Relaxed structures from a DFT study of these cases:
- bis(2,4-dimethylpentadienyl)ruthenium adsorbed on AlN(0001), with NH2 on three in four of the top Al atoms and NH3 on the rest
- the reaction N-H* + Ru(dmpd)2 → N-Ru(dmpd)* + Hdmpd (Ru(dmpd)2 = bis(2,4-dimethylpentadienyl)ruthenium) on AlN(0001), with NH2 on three in four of the top Al atoms and NH3 on the rest

They can include metastable forms and reference structures, such as a clean host or a free molecule. Learned potentials proposed many of the starting structures, and made any amorphous part.

A slab (Al48C14H58N60Ru), relaxed in r2SCAN+rVV10 with the first 57 atoms held:
181
Lattice="10.7517 0 0 -5.3759 9.3113 0 0 0 35" pbc="T T F"
H 1.787 0.009 6
H -0.886 1.552 6
H 1.786 3.095 6
H 7.163 3.113 6
H 4.49 4.656 6
H 1.787 6.216 6
H 7.163 6.199 6
H -0.885 7.759 6
H 1.787 9.303 6
N 7.169 0.002 7.022
N 4.48 1.552 7.023
N 9.854 1.552 7.022
N 1.793 3.106 7.022
N 7.169 3.103 7.022
N -0.896 4.656 7.023
N 4.478 4.656 7.022
N -3.583 6.209 7.023
N 1.793 6.206 7.022
N -0.897 7.76 7.023
N 4.48 7.759 7.023
N -3.583 9.31 7.023
Al 3.621 0.063 7.587
Al 0.896 1.552 7.617
Al 6.199 1.552 7.587
Al 3.62 3.04 7.587
Al -1.755 3.167 7.587
Al 0.823 4.656 7.587
Al 6.272 4.656 7.617
Al -1.755 6.144 7.587
Al 3.62 6.271 7.587
Al 0.896 7.76 7.617
Al 6.199 7.759 7.587
Al 3.621 9.248 7.587
N 3.584 0 9.482
N 8.96 0 9.482
N 0.896 1.552 9.482
N 6.272 1.552 9.482
N -1.792 3.104 9.482
N 3.584 3.104 9.482
N 0.896 4.656 9.482
N 6.272 4.656 9.482
N -1.792 6.208 9.482
N 3.584 6.208 9.482
N -4.48 7.759 9.482
N 0.896 7.759 9.482
Al 1.792 0 10.07
Al 7.168 0 10.07
Al -0.896 1.552 10.07
Al 4.48 1.552 10.07
Al 1.792 3.104 10.07
Al 7.168 3.104 10.07
Al -0.896 4.656 10.07
Al 4.48 4.656 10.07
Al -3.584 6.208 10.07
Al 1.792 6.208 10.07
Al -0.896 7.759 10.07
Al 4.48 7.759 10.07
N 1.79 0.006 11.945
N 7.163 6.203 11.946
N -0.889 7.756 11.945
N -0.893 1.549 11.951
N 4.481 1.554 11.958
N 1.786 3.103 11.951
N 7.169 3.109 11.952
N -0.895 4.654 11.958
N 4.484 4.652 11.951
N 1.794 6.213 11.951
N 4.478 7.759 11.958
N 1.788 9.309 11.952
Al 8.954 0.004 12.568
Al 0.894 1.553 12.58
Al 6.279 1.556 12.566
Al 3.576 3.108 12.564
Al 8.96 3.097 12.568
Al 0.902 4.662 12.566
Al 6.271 4.654 12.583
Al -1.798 6.212 12.554
Al 3.585 6.199 12.567
Al -4.474 7.762 12.552
Al 0.897 7.759 12.583
Al -1.792 9.303 12.552
N 3.565 3.101 14.448
N 0.902 4.676 14.45
N -1.804 6.212 14.43
N -4.471 7.766 14.427
N -1.79 9.297 14.426
N 0.894 1.552 14.458
N 6.276 1.564 14.451
N -1.783 3.096 14.453
N 6.27 4.654 14.463
N 3.597 6.193 14.452
N 0.897 7.758 14.462
N 3.573 9.309 14.453
Al 4.474 1.545 14.964
Al -0.899 4.665 14.97
Al 4.49 7.758 14.97
Al 1.8 0.003 15.058
Al 7.154 0.004 15.088
Al 9.859 1.539 15.094
Al 1.768 3.109 15.077
Al 7.179 3.113 15.089
Al 4.484 4.632 15.087
Al 1.81 6.224 15.085
Al 7.159 6.213 15.065
Al -0.897 7.75 15.068
N 1.865 0.089 16.919
N 7.003 0.057 16.932
N 9.886 1.387 16.939
N 4.413 1.465 16.887
N 1.577 3.167 16.912
N 7.29 3.221 16.934
N 4.531 4.449 16.931
N -0.936 4.744 16.903
N 7.041 6.233 16.928
N 1.949 6.364 16.929
N -0.852 7.639 16.931
N 4.578 7.75 16.902
H 1.015 0.56 17.228
H 5.194 0.881 17.212
H 3.512 1.024 17.166
H -1.833 4.354 17.215
H 7.065 5.264 17.242
H -0.863 5.747 17.181
H 5.413 7.19 17.178
H -0.029 8.15 17.247
H 4.685 8.723 17.214
H 4.501 2.407 17.275
H -0.158 4.179 17.259
H 3.706 7.353 17.264
H 7.175 0.929 17.41
H 9.055 1.098 17.431
H 7.944 2.641 17.439
H 1.796 4.039 17.373
H 3.687 4.174 17.415
H 2.586 5.742 17.408
H -2.92 6.658 17.399
H -1.618 8.104 17.407
H -3.551 8.498 17.38
H -0.35 2.068 17.483
H 1.872 2.408 17.511
H 6.426 3.327 17.452
H 5.047 5.099 17.509
H 1.126 6.501 17.5
H 1.985 8.591 17.472
H 6.282 2.01 19.33
H 2.978 0.321 19.378
H 1.061 4.818 19.442
H 1.339 1.116 19.553
C 3.727 0.582 20.112
C 4.302 1.884 20.135
C 3.48 3.052 20.055
H 3.993 4.01 20.118
C 2.065 3.09 20.193
C 1.259 1.91 20.281
C 5.785 2.071 20.305
H -0.966 9.079 20.344
C 1.428 4.438 20.403
H 0.241 2.083 20.62
H 6.035 3.037 20.748
H 2.12 5.175 20.813
H 6.203 1.277 20.925
H 0.563 4.359 21.062
Ru 2.854 1.752 21.747
H -0.971 7.933 22.369
H -3.239 8.412 22.532
H 0.291 9.093 22.826
C 2.275 0.076 22.99
H 3.413 4.971 22.977
C -0.672 8.669 23.115
H 1.353 3.765 23.162
H 4.984 4.174 23.172
C 3.636 0.404 23.292
C 1.853 2.824 23.374
C 3.265 2.905 23.537
H 1.468 0.355 23.649
C 4.063 1.721 23.61
C 3.967 4.236 23.562
H 5.137 1.867 23.696
H 1.263 2.149 23.976
H -0.534 8.134 24.06
H 4.019 4.613 24.588

A slab (Al48C7H46N60Ru), relaxed in r2SCAN+rVV10 with the first 57 atoms held:
162
Lattice="10.7517 0 0 -5.3759 9.3113 0 0 0 35" pbc="T T F"
H 1.787 0.009 6
H -0.886 1.552 6
H 1.786 3.095 6
H 7.163 3.113 6
H 4.49 4.656 6
H 1.787 6.216 6
H 7.163 6.199 6
H -0.885 7.759 6
H 1.787 9.303 6
N 7.169 0.002 7.022
N 4.48 1.552 7.023
N 9.854 1.552 7.022
N 1.793 3.106 7.022
N 7.169 3.103 7.022
N -0.896 4.656 7.023
N 4.478 4.656 7.022
N -3.583 6.209 7.023
N 1.793 6.206 7.022
N -0.897 7.76 7.023
N 4.48 7.759 7.023
N -3.583 9.31 7.023
Al 3.621 0.063 7.587
Al 0.896 1.552 7.617
Al 6.199 1.552 7.587
Al 3.62 3.04 7.587
Al -1.755 3.167 7.587
Al 0.823 4.656 7.587
Al 6.272 4.656 7.617
Al -1.755 6.144 7.587
Al 3.62 6.271 7.587
Al 0.896 7.76 7.617
Al 6.199 7.759 7.587
Al 3.621 9.248 7.587
N 3.584 0 9.482
N 8.96 0 9.482
N 0.896 1.552 9.482
N 6.272 1.552 9.482
N -1.792 3.104 9.482
N 3.584 3.104 9.482
N 0.896 4.656 9.482
N 6.272 4.656 9.482
N -1.792 6.208 9.482
N 3.584 6.208 9.482
N -4.48 7.759 9.482
N 0.896 7.759 9.482
Al 1.792 0 10.07
Al 7.168 0 10.07
Al -0.896 1.552 10.07
Al 4.48 1.552 10.07
Al 1.792 3.104 10.07
Al 7.168 3.104 10.07
Al -0.896 4.656 10.07
Al 4.48 4.656 10.07
Al -3.584 6.208 10.07
Al 1.792 6.208 10.07
Al -0.896 7.759 10.07
Al 4.48 7.759 10.07
N 1.799 0.011 11.944
N 7.157 0 11.946
N -0.891 1.552 11.944
N 1.787 3.106 11.948
N 7.172 3.109 11.948
N 4.485 4.645 11.946
N 1.789 6.212 11.947
N 7.165 6.203 11.945
N -0.893 7.755 11.949
N 4.48 1.552 11.957
N -0.896 4.656 11.957
N 4.479 7.758 11.991
Al 8.936 0.029 12.541
Al 3.57 6.169 12.544
Al -4.442 7.768 12.537
Al 0.898 1.558 12.582
Al 6.275 1.562 12.57
Al -1.79 3.1 12.573
Al 3.576 3.101 12.573
Al 0.898 4.66 12.573
Al 6.274 4.651 12.586
Al -1.796 6.207 12.572
Al 0.891 7.759 12.588
Al -1.784 9.305 12.572
N 0.895 1.557 14.448
N 6.281 1.567 14.445
N -1.773 3.083 14.448
N 0.903 4.682 14.449
N -1.819 6.202 14.448
N 3.597 6.181 14.444
N -4.465 7.789 14.43
N 3.561 9.309 14.438
N 3.569 3.1 14.452
N 6.273 4.655 14.453
N 0.894 7.758 14.459
N -1.782 9.298 14.451
Al 4.482 7.756 14.675
Al 4.484 1.55 14.989
Al -0.898 4.655 14.987
Al 1.806 0.036 15.095
Al 7.137 0.004 15.101
Al 9.865 1.53 15.104
Al 1.77 3.114 15.093
Al 7.187 3.119 15.098
Al 4.499 4.623 15.109
Al 1.803 6.226 15.11
Al 7.139 6.214 15.098
Al -0.894 7.734 15.094
N 6.986 0.016 16.941
N 1.937 0.144 16.93
N 9.786 1.382 16.929
N 4.531 1.537 16.915
N 1.575 3.166 16.923
N 7.35 3.251 16.924
N 4.535 4.438 16.942
N -0.909 4.634 16.909
N 1.982 6.305 16.921
N 6.929 6.309 16.898
N -0.86 7.523 16.925
H 5.35 0.966 17.204
H 4.637 2.517 17.222
H -0.158 4.003 17.224
H -1.838 4.286 17.208
H -0.744 5.596 17.233
H 3.647 1.143 17.261
H 7.976 2.566 17.339
H 1.856 8.409 17.302
H -2.843 8.753 17.345
H 9.625 0.484 17.367
H 7.558 0.704 17.413
H -0.224 1.852 17.435
H 1.809 4.038 17.382
H 3.654 4.298 17.414
H 5.077 5.134 17.441
H 2.811 6.063 17.439
H -1.739 7.268 17.361
H 1.073 0.164 17.459
H 1.89 2.368 17.461
H 6.511 3.358 17.479
H 7.081 5.493 17.474
H 1.21 6.515 17.536
H -3.953 7.127 17.471
H -0.351 8.18 17.502
H 4.705 7.256 17.75
N 4.562 7.648 18.677
H 3.631 8.058 18.741
H -2.994 9.002 19.63
H -2.548 7.248 19.714
H 5.759 4.761 19.753
H 7.404 5.518 19.802
C -3.187 8.039 20.102
C 6.387 5.54 20.185
Ru 5.593 7.439 20.262
H 1.742 0.951 21.53
C -3.524 8.119 21.499
C 6.114 5.844 21.567
H 4.392 4.571 21.708
C 1.935 0.127 22.219
C 6.64 7.019 22.173
C 5.154 4.999 22.36
H 2.941 0.276 22.622
H 5.686 4.164 22.827
H 1.226 0.192 23.046
H 4.659 5.568 23.148
H 6.27 7.231 23.173

A slab (Al48C7H46N60Ru), relaxed in r2SCAN+rVV10 with the first 57 atoms held:
162
Lattice="10.7517 0 0 -5.3759 9.3113 0 0 0 35" pbc="T T F"
H 1.787 0.009 6
H -0.886 1.552 6
H 1.786 3.095 6
H 7.163 3.113 6
H 4.49 4.656 6
H 1.787 6.216 6
H 7.163 6.199 6
H -0.885 7.759 6
H 1.787 9.303 6
N 7.169 0.002 7.022
N 4.48 1.552 7.023
N 9.854 1.552 7.022
N 1.793 3.106 7.022
N 7.169 3.103 7.022
N -0.896 4.656 7.023
N 4.478 4.656 7.022
N -3.583 6.209 7.023
N 1.793 6.206 7.022
N -0.897 7.76 7.023
N 4.48 7.759 7.023
N -3.583 9.31 7.023
Al 3.621 0.063 7.587
Al 0.896 1.552 7.617
Al 6.199 1.552 7.587
Al 3.62 3.04 7.587
Al -1.755 3.167 7.587
Al 0.823 4.656 7.587
Al 6.272 4.656 7.617
Al -1.755 6.144 7.587
Al 3.62 6.271 7.587
Al 0.896 7.76 7.617
Al 6.199 7.759 7.587
Al 3.621 9.248 7.587
N 3.584 0 9.482
N 8.96 0 9.482
N 0.896 1.552 9.482
N 6.272 1.552 9.482
N -1.792 3.104 9.482
N 3.584 3.104 9.482
N 0.896 4.656 9.482
N 6.272 4.656 9.482
N -1.792 6.208 9.482
N 3.584 6.208 9.482
N -4.48 7.759 9.482
N 0.896 7.759 9.482
Al 1.792 0 10.07
Al 7.168 0 10.07
Al -0.896 1.552 10.07
Al 4.48 1.552 10.07
Al 1.792 3.104 10.07
Al 7.168 3.104 10.07
Al -0.896 4.656 10.07
Al 4.48 4.656 10.07
Al -3.584 6.208 10.07
Al 1.792 6.208 10.07
Al -0.896 7.759 10.07
Al 4.48 7.759 10.07
N 1.792 0.005 11.948
N 1.787 3.101 11.95
N 7.167 3.107 11.947
N 4.481 4.656 11.95
N 7.165 6.204 11.945
N -0.893 1.546 11.951
N 4.48 1.55 11.961
N -0.894 4.658 11.956
N 1.793 6.216 11.952
N -0.891 7.762 11.952
N 4.476 7.759 11.951
N 1.791 9.306 11.955
Al 6.269 7.761 12.548
Al 0.894 1.551 12.58
Al 6.281 1.552 12.563
Al 3.577 3.108 12.559
Al 8.961 3.097 12.555
Al 0.906 4.663 12.562
Al 6.27 4.655 12.57
Al -1.795 6.215 12.555
Al 3.584 6.208 12.575
Al 0.896 7.76 12.593
Al -1.797 9.305 12.566
Al 3.583 9.307 12.581
N 6.279 1.561 14.446
N -1.783 3.1 14.431
N 3.571 3.1 14.442
N 0.909 4.668 14.441
N 6.271 4.658 14.446
N -1.8 6.217 14.435
N -4.477 7.761 14.415
N 0.896 1.545 14.462
N 3.594 6.199 14.458
N 0.89 7.759 14.477
N -1.801 9.306 14.461
N 3.583 9.3 14.467
Al 4.48 1.552 14.959
Al -0.891 4.661 14.951
Al 7.152 6.22 15.031
Al 7.165 0.002 15.094
Al 9.85 1.545 15.08
Al 1.777 3.103 15.067
Al 7.183 3.119 15.07
Al 4.485 4.643 15.067
Al 1.811 6.219 15.1
Al 4.503 7.742 15.057
Al -0.899 7.754 15.093
Al -3.598 9.29 15.06
N 7 0.054 16.944
N -0.851 1.514 16.917
N 4.601 1.626 16.901
N 1.629 3.186 16.913
N 7.34 3.222 16.905
N 4.573 4.473 16.91
N -0.873 4.712 16.882
N -3.563 6.227 16.914
N 1.882 6.29 16.935
N 4.638 7.772 16.941
N -0.876 7.655 16.952
N -3.699 9.238 16.952
H 4.8 2.623 17.126
H 0.963 0.618 17.194
H 5.389 1.006 17.177
H -0.086 4.144 17.214
H -1.762 4.322 17.217
H 7.018 5.266 17.205
H -0.765 5.697 17.182
H -2.595 6.367 17.181
H 4.469 8.753 17.158
H 8.038 2.639 17.345
H 1.83 4.097 17.311
H 3.837 7.296 17.343
H -0.113 8.213 17.33
H 2.525 0.181 17.435
H 7.348 0.872 17.423
H 3.773 1.371 17.42
H -0.255 2.159 17.419
H 3.691 4.256 17.357
H 4.986 5.236 17.437
H 1.972 8.535 17.413
H 9.216 1.117 17.538
H 1.965 2.474 17.543
H 6.535 3.337 17.505
H 2.612 5.887 17.501
H 1.095 6.54 17.515
H -1.7 7.883 17.502
Ru 6.308 7.624 18.327
H 7.729 4.508 19.185
H 1.538 1.645 19.362
H 5.45 5.085 19.403
H 10.265 0.531 19.484
H 3.1 0.792 19.539
H -1.73 5.675 19.534
C 5.632 6.116 19.709
C 5.309 8.88 19.776
C 2.086 0.898 19.938
C -2.706 5.305 19.858
C 7.018 6.403 19.932
C -4.035 8.901 19.982
C -3.248 7.72 20.144
H -2.171 7.844 20.243
H 4.866 6.477 20.387
H 4.642 8.301 20.401
H -2.584 4.859 20.85
H 2.184 1.294 20.953

A slab (Al48C7H46N60Ru), relaxed in r2SCAN+rVV10 with the first 57 atoms held:
162
Lattice="10.7517 0 0 -5.3759 9.3113 0 0 0 35" pbc="T T F"
H 1.787 0.009 6
H -0.886 1.552 6
H 1.786 3.095 6
H 7.163 3.113 6
H 4.49 4.656 6
H 1.787 6.216 6
H 7.163 6.199 6
H -0.885 7.759 6
H 1.787 9.303 6
N 7.169 0.002 7.022
N 4.48 1.552 7.023
N 9.854 1.552 7.022
N 1.793 3.106 7.022
N 7.169 3.103 7.022
N -0.896 4.656 7.023
N 4.478 4.656 7.022
N -3.583 6.209 7.023
N 1.793 6.206 7.022
N -0.897 7.76 7.023
N 4.48 7.759 7.023
N -3.583 9.31 7.023
Al 3.621 0.063 7.587
Al 0.896 1.552 7.617
Al 6.199 1.552 7.587
Al 3.62 3.041 7.587
Al -1.755 3.167 7.587
Al 0.823 4.656 7.587
Al 6.272 4.656 7.617
Al -1.755 6.144 7.587
Al 3.62 6.271 7.587
Al 0.896 7.76 7.617
Al 6.199 7.759 7.587
Al 3.621 9.248 7.587
N 3.584 0 9.482
N 8.96 0 9.482
N 0.896 1.552 9.482
N 6.272 1.552 9.482
N -1.792 3.104 9.482
N 3.584 3.104 9.482
N 0.896 4.656 9.482
N 6.272 4.656 9.482
N -1.792 6.207 9.482
N 3.584 6.207 9.482
N -4.48 7.759 9.482
N 0.896 7.759 9.482
Al 1.792 0 10.07
Al 7.168 0 10.07
Al -0.896 1.552 10.07
Al 4.48 1.552 10.07
Al 1.792 3.104 10.07
Al 7.168 3.104 10.07
Al -0.896 4.656 10.07
Al 4.48 4.656 10.07
Al -3.584 6.207 10.07
Al 1.792 6.207 10.07
Al -0.896 7.759 10.07
Al 4.48 7.759 10.07
N 1.79 0.006 11.949
N 4.475 1.554 11.95
N 7.166 3.108 11.949
N 7.163 6.2 11.947
N -0.892 7.76 11.947
N 1.789 9.307 11.947
N -0.891 1.556 11.953
N 1.793 3.101 11.957
N -0.893 4.655 11.96
N 4.483 4.652 11.955
N 1.793 6.209 11.95
N 4.48 7.76 11.957
Al 3.583 0.001 12.566
Al 8.957 0.007 12.557
Al 0.899 1.553 12.588
Al 6.266 1.552 12.552
Al 3.584 3.101 12.585
Al 8.954 3.101 12.564
Al 0.906 4.656 12.568
Al 6.269 4.653 12.583
Al -1.797 6.214 12.553
Al 3.585 6.202 12.565
Al -4.471 7.76 12.556
Al 0.896 7.757 12.571
N 8.956 0.01 14.438
N 6.268 1.547 14.419
N -1.8 6.213 14.43
N -4.469 7.754 14.432
N 0.898 7.756 14.448
N -1.792 9.305 14.44
N 0.897 1.554 14.471
N 3.586 3.098 14.473
N 8.949 3.107 14.456
N 6.271 4.644 14.466
N 0.903 4.665 14.455
N 3.593 6.207 14.45
Al 7.152 0.009 15.037
Al -0.899 4.664 14.964
Al -0.891 7.759 15.049
Al 4.49 7.77 14.966
Al 1.798 0 15.078
Al 4.494 1.53 15.065
Al -0.895 1.556 15.08
Al 1.789 3.106 15.094
Al 7.156 3.073 15.067
Al 4.48 4.649 15.086
Al 1.804 6.222 15.084
Al 7.166 6.199 15.061
N 1.826 0.006 16.929
N 7.206 0.017 16.916
N 4.538 1.464 16.947
N 9.86 1.506 16.934
N 1.632 3.141 16.945
N 4.53 4.591 16.936
N -0.839 4.8 16.903
N 7.09 6.197 16.927
N 1.937 6.329 16.927
N -0.853 7.628 16.905
N 4.556 7.832 16.907
N 7.023 2.941 16.952
H -0.743 5.831 17.113
H 8.151 0.275 17.178
H 3.774 0.842 17.228
H 6.191 3.512 17.162
H -0.048 4.242 17.248
H 5.395 7.315 17.213
H 1.78 8.36 17.235
H 4.63 8.823 17.197
H 1.074 0.543 17.344
H -0.136 2.086 17.298
H 4.235 2.378 17.265
H 6.863 5.299 17.331
H 3.702 7.419 17.293
H -1.687 8.039 17.314
H -0.123 8.181 17.344
H 9.023 1.797 17.426
H 1.9 3.995 17.413
H -1.682 4.498 17.371
H 2.644 5.75 17.358
H -2.848 6.527 17.432
H -3.626 8.402 17.357
H 2.012 2.363 17.471
H 7.775 3.36 17.48
H 3.793 4.142 17.458
H 4.931 5.313 17.516
H 1.147 6.413 17.55
Ru 6.241 1.335 18.339
H 2.862 0.961 19.199
H -1.901 3.498 19.381
H -0.86 8.604 19.382
H 8.891 1.187 19.482
H 7.33 4.43 19.517
H 3.199 2.662 19.595
C -0.067 9.276 19.706
C 7.846 1.079 19.77
C 3.383 1.625 19.892
C 7.918 3.609 19.94
C 4.852 1.302 19.958
C 7.16 2.307 19.988
C 5.744 2.387 20.173
H 5.309 3.379 20.281
H 7.672 0.208 20.39
H 0.629 8.786 20.377
H 2.935 1.48 20.88
H 8.204 3.901 20.955

A slab (Al48C14H58N60Ru), relaxed in r2SCAN+rVV10 with the first 57 atoms held:
181
Lattice="10.7517 0 0 -5.3759 9.3113 0 0 0 35" pbc="T T F"
H 1.787 0.009 6
H -0.886 1.552 6
H 1.786 3.095 6
H 7.163 3.113 6
H 4.49 4.656 6
H 1.787 6.216 6
H 7.163 6.199 6
H -0.885 7.759 6
H 1.787 9.303 6
N 7.169 0.002 7.022
N 4.48 1.552 7.023
N 9.854 1.552 7.022
N 1.793 3.106 7.022
N 7.169 3.103 7.022
N -0.896 4.656 7.023
N 4.478 4.656 7.022
N -3.583 6.209 7.023
N 1.793 6.206 7.022
N -0.897 7.76 7.023
N 4.48 7.759 7.023
N -3.583 9.31 7.023
Al 3.621 0.063 7.587
Al 0.896 1.552 7.617
Al 6.199 1.552 7.587
Al 3.62 3.041 7.587
Al -1.755 3.167 7.587
Al 0.823 4.656 7.587
Al 6.272 4.656 7.617
Al -1.755 6.144 7.587
Al 3.62 6.271 7.587
Al 0.896 7.76 7.617
Al 6.199 7.759 7.587
Al 3.621 9.248 7.587
N 3.584 0 9.482
N 8.96 0 9.482
N 0.896 1.552 9.482
N 6.272 1.552 9.482
N -1.792 3.104 9.482
N 3.584 3.104 9.482
N 0.896 4.656 9.482
N 6.272 4.656 9.482
N -1.792 6.207 9.482
N 3.584 6.207 9.482
N -4.48 7.759 9.482
N 0.896 7.759 9.482
Al 1.792 0 10.07
Al 7.168 0 10.07
Al -0.896 1.552 10.07
Al 4.48 1.552 10.07
Al 1.792 3.104 10.07
Al 7.168 3.104 10.07
Al -0.896 4.656 10.07
Al 4.48 4.656 10.07
Al -3.584 6.207 10.07
Al 1.792 6.207 10.07
Al -0.896 7.759 10.07
Al 4.48 7.759 10.07
N 1.791 0.008 11.945
N 7.162 6.203 11.945
N -0.889 7.757 11.946
N 7.164 0 11.951
N -0.892 1.549 11.952
N 4.481 1.555 11.958
N 1.787 3.103 11.952
N 7.169 3.108 11.952
N -0.894 4.654 11.958
N 4.483 4.651 11.952
N 1.794 6.212 11.95
N 4.478 7.759 11.959
Al -1.798 6.21 12.55
Al 8.953 0.005 12.567
Al 0.895 1.554 12.585
Al 6.278 1.556 12.569
Al 3.575 3.107 12.569
Al 8.96 3.096 12.568
Al 0.903 4.661 12.567
Al 6.27 4.654 12.583
Al 3.585 6.198 12.567
Al -4.473 7.763 12.553
Al 0.899 7.76 12.58
Al -1.793 9.305 12.552
N -1.805 6.21 14.423
N -4.469 7.77 14.428
N -1.789 9.299 14.427
N 0.895 1.553 14.464
N 6.275 1.564 14.454
N -1.784 3.095 14.453
N 3.564 3.099 14.454
N 0.902 4.676 14.452
N 6.27 4.655 14.462
N 3.597 6.192 14.452
N 0.9 7.759 14.457
N 3.571 9.31 14.451
Al 4.474 1.544 14.973
Al -0.9 4.665 14.968
Al -0.896 7.747 15.048
Al 4.488 7.76 14.964
Al 1.803 0.004 15.069
Al 7.154 0.005 15.091
Al 9.858 1.538 15.092
Al 1.767 3.111 15.089
Al 7.178 3.114 15.092
Al 4.485 4.632 15.087
Al 1.809 6.225 15.086
Al 7.16 6.215 15.06
N 1.882 0.136 16.922
N 7.003 0.053 16.935
N 9.887 1.382 16.937
N 4.418 1.48 16.904
N 1.575 3.175 16.931
N 7.299 3.222 16.94
N 4.533 4.443 16.931
N -0.939 4.749 16.898
N 7.032 6.216 16.919
N 1.946 6.365 16.93
N -0.84 7.637 16.905
N 4.582 7.748 16.89
H 5.412 7.173 17.148
H 1.02 0.573 17.245
H 5.196 0.895 17.231
H 3.504 1.051 17.172
H -1.835 4.36 17.216
H 7.089 5.245 17.224
H -0.868 5.753 17.167
H -0.026 8.175 17.206
H 4.71 8.714 17.214
H 4.516 2.434 17.264
H -0.161 4.194 17.267
H 3.713 7.361 17.267
H 7.165 0.916 17.431
H 9.055 1.085 17.425
H 7.958 2.629 17.421
H 1.782 4.047 17.398
H 3.673 4.202 17.404
H 2.593 5.756 17.41
H -2.975 6.68 17.425
H -1.617 8.079 17.379
H -0.366 2.079 17.474
H 1.881 2.403 17.509
H 6.438 3.299 17.468
H 5.051 5.102 17.498
H 1.123 6.493 17.504
H -3.422 8.607 17.481
H 1.975 8.578 17.47
H 6.297 7.456 19.035
H -1.059 6.69 19.327
H -0.855 8.504 19.324
H 6.28 5.24 19.647
H -2.178 5.36 19.841
H 3.901 0.769 19.963
C -4.493 7.861 20.039
C -1.637 6.259 20.132
H -4.983 8.822 20.101
C -1.244 9.04 20.176
H 4.758 5.28 20.526
C 5.838 5.436 20.625
C 6.096 6.858 21.049
H 6.219 4.704 21.34
Ru -2.693 7.829 21.252
C -1.176 6.29 21.477
C -0.733 8.792 21.49
H 0.8 0.517 21.58
C -0.647 7.489 22.049
H 4.374 1.515 22.13
H -2.153 4.473 22.061
C 1.609 0.171 22.207
H 6.025 0.921 22.234
H -0.406 4.447 22.255
C 4.977 0.643 22.385
C -1.296 5.077 22.36
C 6.315 7.103 22.43
H 2.177 0.976 22.666
C -3.9 8.303 22.992
H 6.284 6.234 23.082
H -0.352 7.437 23.095
H 4.841 0.416 23.444
H -1.402 5.341 23.414
C -3.42 8.263 24.418
H -2.589 8.956 24.56
H -3.097 7.265 24.718
H -4.222 8.579 25.093
